Relaxed structures from a DFT study of Nb on Ta's site in Ta (Im-3m)

They can include metastable forms and reference structures, such as a clean host or a free molecule. Learned potentials proposed many of the starting structures, and made any amorphous part.

A periodic cell (NbTa215), relaxed in r2SCAN:
216
Lattice="-9.9163 9.9163 9.9163 9.9163 -9.9163 9.9163 9.9163 9.9163 -9.9163" pbc="T T T"
Ta 8.269 8.269 -8.269
Ta 6.612 6.612 -6.612
Ta 9.916 6.614 -6.614
Ta 6.614 9.916 -6.614
Ta 4.958 4.958 -4.958
Ta 8.264 4.959 -4.959
Ta 11.569 4.959 -4.959
Ta 4.959 8.264 -4.959
Ta 8.262 8.262 -4.957
Ta 4.959 11.569 -4.959
Ta 3.304 3.304 -3.304
Ta 6.611 3.306 -3.306
Ta 9.916 3.306 -3.306
Ta 13.222 3.306 -3.306
Ta 3.306 6.611 -3.306
Ta 6.611 6.611 -3.305
Ta 9.916 6.611 -3.305
Ta 3.306 9.916 -3.306
Ta 6.611 9.916 -3.305
Ta 3.306 13.222 -3.306
Ta 4.96 1.655 -1.655
Ta 8.265 1.653 -1.653
Ta 11.568 1.653 -1.653
Ta 14.873 1.655 -1.655
Ta 1.655 4.96 -1.655
Ta 4.958 4.958 -1.652
Ta 8.263 4.958 -1.653
Ta 11.569 4.958 -1.653
Ta 1.653 8.265 -1.653
Ta 4.958 8.263 -1.653
Ta 8.264 8.264 -1.652
Ta 1.653 11.568 -1.653
Ta 4.958 11.569 -1.653
Ta 1.655 14.873 -1.655
Ta 1.647 1.647 -1.647
Nb 0 0 0
Ta 3.323 0 0
Ta 6.61 0 0
Ta 9.916 0 0
Ta 13.223 0 0
Ta 16.51 0 0
Ta 0 3.323 0
Ta 3.303 3.303 0
Ta 6.611 3.305 0
Ta 9.916 3.306 0
Ta 13.221 3.305 0
Ta 0 6.61 0
Ta 3.305 6.611 0
Ta 6.611 6.611 0
Ta 9.916 6.61 0
Ta 0 9.916 0
Ta 3.306 9.916 0
Ta 6.61 9.916 0
Ta 0 13.223 0
Ta 3.305 13.221 0
Ta 0 16.51 0
Ta 1.647 -1.647 1.647
Ta -1.647 1.647 1.647
Ta 1.647 1.647 1.647
Ta 4.96 -1.655 1.655
Ta 8.265 -1.653 1.653
Ta 11.568 -1.653 1.653
Ta 14.873 -1.655 1.655
Ta 4.96 1.655 1.655
Ta 8.265 1.653 1.653
Ta 11.568 1.653 1.653
Ta 14.873 1.655 1.655
Ta -1.655 4.96 1.655
Ta 1.655 4.96 1.655
Ta 4.958 4.958 1.652
Ta 8.263 4.958 1.653
Ta 11.569 4.958 1.653
Ta -1.653 8.265 1.653
Ta 1.653 8.265 1.653
Ta 4.958 8.263 1.653
Ta 8.264 8.264 1.652
Ta -1.653 11.568 1.653
Ta 1.653 11.568 1.653
Ta 4.958 11.569 1.653
Ta -1.655 14.873 1.655
Ta 1.655 14.873 1.655
Ta 3.304 -3.304 3.304
Ta 6.611 -3.306 3.306
Ta 9.916 -3.306 3.306
Ta 13.222 -3.306 3.306
Ta 0 0 3.323
Ta 3.303 0 3.303
Ta 6.611 0 3.305
Ta 9.916 0 3.306
Ta 13.221 0 3.305
Ta -3.304 3.304 3.304
Ta 0 3.303 3.303
Ta 3.304 3.304 3.304
Ta 6.611 3.306 3.306
Ta 9.916 3.306 3.306
Ta 13.222 3.306 3.306
Ta -3.306 6.611 3.306
Ta 0 6.611 3.305
Ta 3.306 6.611 3.306
Ta 6.611 6.611 3.305
Ta 9.916 6.611 3.305
Ta -3.306 9.916 3.306
Ta 0 9.916 3.306
Ta 3.306 9.916 3.306
Ta 6.611 9.916 3.305
Ta -3.306 13.222 3.306
Ta 0 13.221 3.305
Ta 3.306 13.222 3.306
Ta 4.958 -4.958 4.958
Ta 8.264 -4.959 4.959
Ta 11.569 -4.959 4.959
Ta 1.655 -1.655 4.96
Ta 4.958 -1.652 4.958
Ta 8.263 -1.653 4.958
Ta 11.569 -1.653 4.958
Ta -1.655 1.655 4.96
Ta 1.655 1.655 4.96
Ta 4.958 1.652 4.958
Ta 8.263 1.653 4.958
Ta 11.569 1.653 4.958
Ta -4.958 4.958 4.958
Ta -1.652 4.958 4.958
Ta 1.652 4.958 4.958
Ta 4.958 4.958 4.958
Ta 8.264 4.959 4.959
Ta 11.569 4.959 4.959
Ta -4.959 8.264 4.959
Ta -1.653 8.263 4.958
Ta 1.653 8.263 4.958
Ta 4.959 8.264 4.959
Ta 8.262 8.262 4.957
Ta -4.959 11.569 4.959
Ta -1.653 11.569 4.958
Ta 1.653 11.569 4.958
Ta 4.959 11.569 4.959
Ta 6.612 -6.612 6.612
Ta 9.916 -6.614 6.614
Ta 3.306 -3.306 6.611
Ta 6.611 -3.305 6.611
Ta 9.916 -3.305 6.611
Ta 0 0 6.61
Ta 3.305 0 6.611
Ta 6.611 0 6.611
Ta 9.916 0 6.61
Ta -3.306 3.306 6.611
Ta 0 3.305 6.611
Ta 3.306 3.306 6.611
Ta 6.611 3.305 6.611
Ta 9.916 3.305 6.611
Ta -6.612 6.612 6.612
Ta -3.305 6.611 6.611
Ta 0 6.611 6.611
Ta 3.305 6.611 6.611
Ta 6.612 6.612 6.612
Ta 9.916 6.614 6.614
Ta -6.614 9.916 6.614
Ta -3.305 9.916 6.611
Ta 0 9.916 6.61
Ta 3.305 9.916 6.611
Ta 6.614 9.916 6.614
Ta 8.269 -8.269 8.269
Ta 4.959 -4.959 8.264
Ta 8.262 -4.957 8.262
Ta 1.653 -1.653 8.265
Ta 4.958 -1.653 8.263
Ta 8.264 -1.652 8.264
Ta -1.653 1.653 8.265
Ta 1.653 1.653 8.265
Ta 4.958 1.653 8.263
Ta 8.264 1.652 8.264
Ta -4.959 4.959 8.264
Ta -1.653 4.958 8.263
Ta 1.653 4.958 8.263
Ta 4.959 4.959 8.264
Ta 8.262 4.957 8.262
Ta -8.269 8.269 8.269
Ta -4.957 8.262 8.262
Ta -1.652 8.264 8.264
Ta 1.652 8.264 8.264
Ta 4.957 8.262 8.262
Ta 8.269 8.269 8.269
Ta 6.614 -6.614 9.916
Ta 3.306 -3.306 9.916
Ta 6.611 -3.305 9.916
Ta 0 0 9.916
Ta 3.306 0 9.916
Ta 6.61 0 9.916
Ta -3.306 3.306 9.916
Ta 0 3.306 9.916
Ta 3.306 3.306 9.916
Ta 6.611 3.305 9.916
Ta -6.614 6.614 9.916
Ta -3.305 6.611 9.916
Ta 0 6.61 9.916
Ta 3.305 6.611 9.916
Ta 6.614 6.614 9.916
Ta 4.959 -4.959 11.569
Ta 1.653 -1.653 11.568
Ta 4.958 -1.653 11.569
Ta -1.653 1.653 11.568
Ta 1.653 1.653 11.568
Ta 4.958 1.653 11.569
Ta -4.959 4.959 11.569
Ta -1.653 4.958 11.569
Ta 1.653 4.958 11.569
Ta 4.959 4.959 11.569
Ta 3.306 -3.306 13.222
Ta 0 0 13.223
Ta 3.305 0 13.221
Ta -3.306 3.306 13.222
Ta 0 3.305 13.221
Ta 3.306 3.306 13.222
Ta 1.655 -1.655 14.873
Ta -1.655 1.655 14.873
Ta 1.655 1.655 14.873
Ta 0 0 16.51
